Relaxed structures from a DFT study of CH3NHCH2 adsorbed on Ni-terminated δ-Ni2Si(100) (axes b < a < c)

They can include metastable forms and reference structures, such as a clean host or a free molecule. Learned potentials proposed many of the starting structures, and made any amorphous part.

A slab (C2H6NNi48Si24), relaxed in rev-vdW-DF2 with the first 32 atoms held:
81
Lattice="10.2355 0 0 -0.551 10.2207 0 0 0 25" pbc="T T F"
Ni 0.311 1.679 6
Ni 7.85 4.234 6
Ni 5.154 6.789 6
Ni 2.457 9.344 6
Ni 4.737 0.949 6.646
Ni 2.041 3.504 6.646
Ni 9.58 6.059 6.646
Ni 6.883 8.614 6.646
Si 9.008 0.055 6.872
Si 6.311 2.61 6.872
Si 3.615 5.165 6.872
Si 0.918 7.72 6.872
Si 2.542 1.332 7.232
Si -0.155 3.887 7.232
Si 7.384 6.443 7.232
Si 4.687 8.998 7.232
Ni 8.507 2.226 7.459
Ni 5.81 4.782 7.459
Ni 3.114 7.337 7.459
Ni 0.417 9.892 7.459
Ni 6.777 0.401 8.104
Ni 4.081 2.956 8.104
Ni 1.384 5.511 8.104
Ni 8.923 8.067 8.104
Ni 0.762 2.154 8.508
Ni 8.3 4.709 8.508
Ni 5.604 7.264 8.508
Ni 2.907 9.819 8.508
Ni 9.268 0.329 9.154
Ni 6.571 2.884 9.154
Ni 3.874 5.439 9.154
Ni 1.178 7.994 9.154
Si 4.99 1.214 9.26
Si 2.293 3.784 9.355
Si 9.84 6.333 9.352
Si 7.149 8.881 9.354
Si 8.736 2.462 9.78
Si 6.034 5.023 9.784
Si 3.338 7.569 9.799
Si 0.64 10.127 9.794
Ni 2.772 1.581 9.902
Ni 0.077 4.134 9.935
Ni 7.62 6.689 9.938
Ni 4.922 9.235 9.905
Ni 1.799 5.95 10.539
Ni 9.34 8.506 10.54
Ni 7.206 0.809 10.562
Ni 4.459 3.418 10.557
Ni 0.356 1.731 11.028
Ni 7.893 4.283 11.04
Ni 5.211 6.836 11.033
Ni 2.48 9.364 11.081
Ni 4.719 0.919 11.449
Ni 2.045 3.465 11.596
Ni 9.569 6.044 11.584
Ni 6.847 8.617 11.596
Si 6.28 2.582 11.978
Si 2.517 1.298 12.21
Ni 8.504 2.203 12.208
Ni 5.781 4.77 12.229
Ni 3.112 7.268 12.227
Si 4.665 8.985 12.229
Ni 0.357 9.873 12.227
Si -0.156 3.877 12.267
Si 3.548 5.03 12.334
Si 7.372 6.437 12.268
Si 0.871 7.66 12.287
Si 8.346 10.2 12.335
Ni 1.354 5.473 12.907
Ni 8.893 8.028 12.903
Ni 6.673 0.444 12.966
Ni 4.146 2.749 12.971
C 4.613 1.711 14.592
H 3.977 0.821 14.693
N 6.023 1.231 14.698
H 6.625 2.057 14.797
H 4.387 2.404 15.428
H 5.103 9.663 15.749
H 7.302 0.101 15.946
C 6.237 0.363 15.878
H 5.916 0.87 16.804

A slab (C2H6NNi48Si24), relaxed in rev-vdW-DF2 with the first 32 atoms held:
81
Lattice="10.2355 0 0 -0.551 10.2207 0 0 0 25" pbc="T T F"
Ni 0.311 1.679 6
Ni 7.85 4.234 6
Ni 5.154 6.789 6
Ni 2.457 9.344 6
Ni 4.737 0.949 6.646
Ni 2.041 3.504 6.646
Ni 9.58 6.059 6.646
Ni 6.883 8.614 6.646
Si 9.008 0.055 6.872
Si 6.311 2.61 6.872
Si 3.615 5.165 6.872
Si 0.918 7.72 6.872
Si 2.542 1.332 7.232
Si -0.155 3.887 7.232
Si 7.384 6.443 7.232
Si 4.687 8.998 7.232
Ni 8.507 2.226 7.459
Ni 5.81 4.782 7.459
Ni 3.114 7.337 7.459
Ni 0.417 9.892 7.459
Ni 6.777 0.401 8.104
Ni 4.081 2.956 8.104
Ni 1.384 5.511 8.104
Ni 8.923 8.067 8.104
Ni 0.762 2.154 8.508
Ni 8.3 4.709 8.508
Ni 5.604 7.264 8.508
Ni 2.907 9.819 8.508
Ni 9.268 0.329 9.154
Ni 6.571 2.884 9.154
Ni 3.874 5.439 9.154
Ni 1.178 7.994 9.154
Si 2.294 3.777 9.344
Si 9.839 6.327 9.339
Si 4.997 1.22 9.354
Si 7.14 8.889 9.354
Si 8.731 2.462 9.774
Si 6.047 5.015 9.791
Si 3.339 7.575 9.788
Si 0.637 10.141 9.791
Ni 2.779 1.582 9.921
Ni 7.621 6.693 9.918
Ni 4.911 9.234 9.929
Ni 0.08 4.135 9.957
Ni 7.162 0.807 10.512
Ni 4.489 3.4 10.533
Ni 9.344 8.499 10.535
Ni 1.807 5.954 10.576
Ni 7.921 4.287 11.05
Ni 5.213 6.823 11.031
Ni 2.488 9.406 11.032
Ni 0.36 1.752 11.052
Ni 4.706 0.931 11.587
Ni 2 3.521 11.584
Ni 9.601 6.024 11.575
Ni 6.868 8.58 11.587
Ni 8.435 2.15 12.115
Ni 5.806 4.749 12.215
Si 3.582 5.119 12.226
Ni 3.125 7.35 12.193
Si 0.871 7.685 12.231
Ni 0.385 9.886 12.214
Si 2.507 1.355 12.255
Si 6.231 2.535 12.308
Si 7.411 6.407 12.25
Si 4.687 8.996 12.265
Si 8.387 10.188 12.307
Si -0.208 3.833 12.361
Ni 6.742 0.363 12.903
Ni 4.038 2.941 12.89
Ni 1.443 5.581 12.948
Ni 8.91 8.02 12.895
C 10.014 3.942 14.315
H 9.074 4.44 14.597
N 0.926 4.82 14.707
H 10.064 2.961 14.816
H 1.718 4.219 14.954
H -0.161 6.421 15.525
C 0.636 5.729 15.832
H 1.536 6.314 16.066
H 0.308 5.17 16.725

A slab (C2H6NNi48Si24), relaxed in rev-vdW-DF2 with the first 32 atoms held:
81
Lattice="10.2355 0 0 -0.551 10.2207 0 0 0 25" pbc="T T F"
Ni 0.311 1.679 6
Ni 7.85 4.234 6
Ni 5.154 6.789 6
Ni 2.457 9.344 6
Ni 4.737 0.949 6.646
Ni 2.041 3.504 6.646
Ni 9.58 6.059 6.646
Ni 6.883 8.614 6.646
Si 9.008 0.055 6.872
Si 6.311 2.61 6.872
Si 3.615 5.165 6.872
Si 0.918 7.72 6.872
Si 2.542 1.332 7.232
Si -0.155 3.887 7.232
Si 7.384 6.443 7.232
Si 4.687 8.998 7.232
Ni 8.507 2.226 7.459
Ni 5.81 4.782 7.459
Ni 3.114 7.337 7.459
Ni 0.417 9.892 7.459
Ni 6.777 0.401 8.104
Ni 4.081 2.956 8.104
Ni 1.384 5.511 8.104
Ni 8.923 8.067 8.104
Ni 0.762 2.154 8.508
Ni 8.3 4.709 8.508
Ni 5.604 7.264 8.508
Ni 2.907 9.819 8.508
Ni 9.268 0.329 9.154
Ni 6.571 2.884 9.154
Ni 3.874 5.439 9.154
Ni 1.178 7.994 9.154
Si 2.29 3.773 9.266
Si 5.005 1.217 9.352
Si 9.833 6.336 9.36
Si 7.143 8.889 9.352
Si 8.727 2.464 9.797
Si 6.038 5.014 9.788
Si 3.339 7.578 9.783
Si 0.64 10.126 9.794
Ni 2.779 1.576 9.891
Ni 0.07 4.133 9.921
Ni 7.618 6.689 9.936
Ni 4.923 9.244 9.935
Ni 7.195 0.841 10.541
Ni 1.77 5.963 10.541
Ni 9.336 8.505 10.537
Ni 4.51 3.361 10.573
Ni 7.897 4.298 11.035
Ni 5.197 6.834 11.041
Ni 2.509 9.395 11.027
Ni 0.33 1.702 11.073
Ni 2.012 3.476 11.457
Ni 4.708 0.95 11.592
Ni 9.595 6.018 11.603
Ni 6.869 8.598 11.583
Si 3.578 5.127 12.01
Si 2.517 1.303 12.191
Ni 8.445 2.221 12.224
Ni 5.8 4.755 12.224
Ni 3.087 7.333 12.21
Ni 0.403 9.83 12.222
Si 8.954 0.002 12.28
Si -0.151 3.862 12.259
Si 7.383 6.429 12.265
Si 0.849 7.603 12.334
Si 4.678 8.995 12.267
Si 6.19 2.538 12.361
Ni 6.747 0.366 12.907
Ni 8.887 8.033 12.904
Ni 3.941 2.991 12.972
Ni 1.474 5.393 12.971
H 2.199 2.831 14.679
N 2.973 3.505 14.678
C 2.351 4.865 14.662
H 3.144 5.588 14.906
H 1.571 4.922 15.445
H 4.127 2.225 15.907
C 3.788 3.271 15.893
H 4.666 3.928 15.858
H 3.208 3.488 16.806

A slab (C2H6NNi48Si24), relaxed in rev-vdW-DF2 with the first 32 atoms held:
81
Lattice="10.2355 0 0 -0.551 10.2207 0 0 0 25" pbc="T T F"
Ni 0.311 1.679 6
Ni 7.85 4.234 6
Ni 5.154 6.789 6
Ni 2.457 9.344 6
Ni 4.737 0.949 6.646
Ni 2.041 3.504 6.646
Ni 9.58 6.059 6.646
Ni 6.883 8.614 6.646
Si 9.008 0.055 6.872
Si 6.311 2.61 6.872
Si 3.615 5.165 6.872
Si 0.918 7.72 6.872
Si 2.542 1.332 7.232
Si -0.155 3.887 7.232
Si 7.384 6.443 7.232
Si 4.687 8.998 7.232
Ni 8.507 2.226 7.459
Ni 5.81 4.782 7.459
Ni 3.114 7.337 7.459
Ni 0.417 9.892 7.459
Ni 6.777 0.401 8.104
Ni 4.081 2.956 8.104
Ni 1.384 5.511 8.104
Ni 8.923 8.067 8.104
Ni 0.762 2.154 8.508
Ni 8.3 4.709 8.508
Ni 5.604 7.264 8.508
Ni 2.907 9.819 8.508
Ni 9.268 0.329 9.154
Ni 6.571 2.884 9.154
Ni 3.874 5.439 9.154
Ni 1.178 7.994 9.154
Si 4.991 1.222 9.344
Si 2.3 3.772 9.338
Si 9.837 6.334 9.354
Si 7.143 8.886 9.354
Si 8.743 2.46 9.791
Si 6.036 5.02 9.787
Si 3.334 7.586 9.791
Si 0.641 10.128 9.774
Ni 0.082 4.138 9.918
Ni 7.608 6.679 9.929
Ni 4.924 9.248 9.921
Ni 2.777 1.58 9.957
Ni 7.186 0.845 10.533
Ni 1.805 5.944 10.534
Ni 9.308 8.473 10.512
Ni 4.504 3.399 10.576
Ni 0.382 1.731 11.05
Ni 7.91 4.269 11.031
Ni 5.185 6.851 11.032
Ni 2.507 9.419 11.051
Ni 4.698 0.967 11.584
Ni 2.061 3.469 11.574
Ni 9.564 6.025 11.587
Ni 6.851 8.598 11.587
Ni 0.346 9.816 12.114
Ni 8.502 2.195 12.215
Si 6.278 2.564 12.228
Ni 5.822 4.795 12.193
Si 3.568 5.131 12.227
Ni 3.081 7.332 12.214
Si -0.129 3.852 12.251
Si 7.383 6.442 12.265
Si 0.848 7.633 12.307
Si 4.653 9.021 12.255
Si 8.377 10.202 12.307
Si 2.491 1.278 12.361
Ni 6.735 0.386 12.891
Ni 4.138 3.027 12.947
Ni 1.371 5.465 12.894
Ni 8.887 8.029 12.903
C 2.477 1.381 14.314
H 1.522 1.848 14.603
N 3.599 2.292 14.71
H 2.56 0.399 14.809
H 4.396 1.714 14.993
H 2.458 3.891 15.457
C 3.262 3.226 15.802
H 4.143 3.837 16.04
H 2.926 2.684 16.703

A slab (C2H6NNi48Si24), relaxed in rev-vdW-DF2 with the first 32 atoms held:
81
Lattice="10.2355 0 0 -0.551 10.2207 0 0 0 25" pbc="T T F"
Ni 0.311 1.679 6
Ni 7.85 4.234 6
Ni 5.154 6.789 6
Ni 2.457 9.344 6
Ni 4.737 0.949 6.646
Ni 2.041 3.504 6.646
Ni 9.58 6.059 6.646
Ni 6.883 8.614 6.646
Si 9.008 0.055 6.872
Si 6.311 2.61 6.872
Si 3.615 5.165 6.872
Si 0.918 7.72 6.872
Si 2.542 1.332 7.232
Si -0.155 3.887 7.232
Si 7.384 6.443 7.232
Si 4.687 8.998 7.232
Ni 8.507 2.226 7.459
Ni 5.81 4.782 7.459
Ni 3.114 7.337 7.459
Ni 0.417 9.892 7.459
Ni 6.777 0.401 8.104
Ni 4.081 2.956 8.104
Ni 1.384 5.511 8.104
Ni 8.923 8.067 8.104
Ni 0.762 2.154 8.508
Ni 8.3 4.709 8.508
Ni 5.604 7.264 8.508
Ni 2.907 9.819 8.508
Ni 9.268 0.329 9.154
Ni 6.571 2.884 9.154
Ni 3.874 5.439 9.154
Ni 1.178 7.994 9.154
Si 2.297 3.767 9.262
Si 5 1.216 9.363
Si 9.833 6.343 9.356
Si 7.143 8.889 9.352
Si 8.727 2.461 9.795
Si 6.039 5.019 9.783
Si 3.332 7.577 9.788
Si 0.643 10.123 9.798
Ni 2.774 1.569 9.92
Ni 0.076 4.137 9.885
Ni 7.616 6.692 9.934
Ni 4.921 9.243 9.936
Ni 7.19 0.836 10.536
Ni 4.511 3.363 10.543
Ni 9.337 8.506 10.542
Ni 1.762 5.962 10.579
Ni 7.901 4.292 11.025
Ni 5.196 6.835 11.042
Ni 2.521 9.398 11.033
Ni 0.331 1.695 11.074
Ni 2.016 3.474 11.453
Ni 4.692 0.962 11.607
Ni 9.581 6.028 11.598
Ni 6.869 8.602 11.583
Si 3.581 5.132 11.999
Ni 8.44 2.213 12.218
Si -0.172 3.858 12.183
Ni 5.81 4.753 12.208
Ni 3.086 7.33 12.225
Ni 0.418 9.822 12.224
Si 8.963 0.003 12.28
Si 2.511 1.336 12.259
Si 6.19 2.534 12.349
Si 7.38 6.434 12.266
Si 4.675 8.996 12.266
Si 0.85 7.585 12.383
Ni 6.747 0.364 12.904
Ni 8.887 8.037 12.909
Ni 3.944 3.05 12.974
Ni 1.434 5.367 12.979
H 0.972 2.704 14.659
C 3.394 3.903 14.676
N 2.03 4.528 14.742
H 4.13 4.681 14.92
C 1.038 3.587 15.311
H 3.462 3.096 15.428
H 0.053 4.067 15.361
H 2.086 5.333 15.376
H 1.347 3.259 16.319
